Mg2NiS3O (Amm2)

This crystal was built from Mg2PdO4 (Cmmm; itself a constructed crystal) by replacing Pd by Ni, then replacing 75% of the O by S in an ordered pattern.

Structure relaxed by r2SCAN in the program VASP. Also run on that structure: PBEsol+U (VASP; U = 6.2 eV on Ni d) and TPSS (VASP). Relaxed separately: PBEsol (Quantum ESPRESSO).

Computing times, on virtual CPUs of a shared Intel Xeon server
Method | k-points | One run
r2SCAN (VASP) | 8×8×14 | not given
r2SCAN (GPAW) | 8×8×14 | 9.3 min on 8 CPUs
PBEsol (Quantum ESPRESSO) | 8×8×14 | not given
PBEsol+U (VASP) | 8×8×14 | not given
TPSS (VASP) | 8×8×14 | not given
HSE06 (VASP) | 8×8×14 | not given
PBEsol+DMFT (w2dynamics) | 10×6×6 | not given
One run is the wall time to compute the 7-atom cell from scratch, at fixed geometry with those k-points, plus any analysis of its bands, orbitals and charges, which differs between methods. HSE06 (VASP) takes its exact exchange from every second k-point along each axis. DMFT's k-points and times are for primitive cells, which can have fewer atoms, and one run covers its bands and all the iterations of its loop.

The properties listed below are for a state with no moment on Ni. The formation energy's elemental references include the S8 molecule. The density of states is a broadened average over interpolated bands, and can be 20% or more from the value at the Fermi level itself.

Method | Formation energy (eV/atom) | Volume per atom (Å³) | Density of states within 0.4 eV of E_F (states/eV per atom)
r2SCAN | −1.218 | 15.97 | 0.23
PBEsol | −1.083 | 15.80 | 0.30
PBEsol+U | n/a | n/a | 0.29
TPSS | n/a | n/a | 0.27

It has no band gap in r2SCAN, and the states at the Fermi level are mainly S p and Ni d. Dynamical mean-field theory (PBEsol+DMFT in w2dynamics; U = 8.9 eV and J = 0.93 eV on Ni d; a static U of 8 eV on O p and 3 eV on S p) describes the paramagnet at 600 K. Such results depend on U and J, and some true Mott insulators stay metals. The paramagnet is a Fermi liquid. It has a mass enhancement of 1.1 and no large unscreened d moment.

Its r2SCAN energy of mixing from Mg2NiO4 and Mg2NiS4 in the Cmmm structure is +103 meV/atom.

data_Mg2NiS3O
_symmetry_space_group_name_H-M 'Amm2'
_symmetry_Int_Tables_number 38
_cell_length_a 3.423
_cell_length_b 8.825
_cell_length_c 7.402
_cell_angle_alpha 90
_cell_angle_beta 90
_cell_angle_gamma 90
loop_
_atom_site_label
_atom_site_fract_x
_atom_site_fract_y
_atom_site_fract_z
S1 0 0 0.3077
O1 0 0 0.6701
S2 0.5 0.24 0.006
Mg1 0 0.2885 0.2541
Ni1 0.5 0 0.5021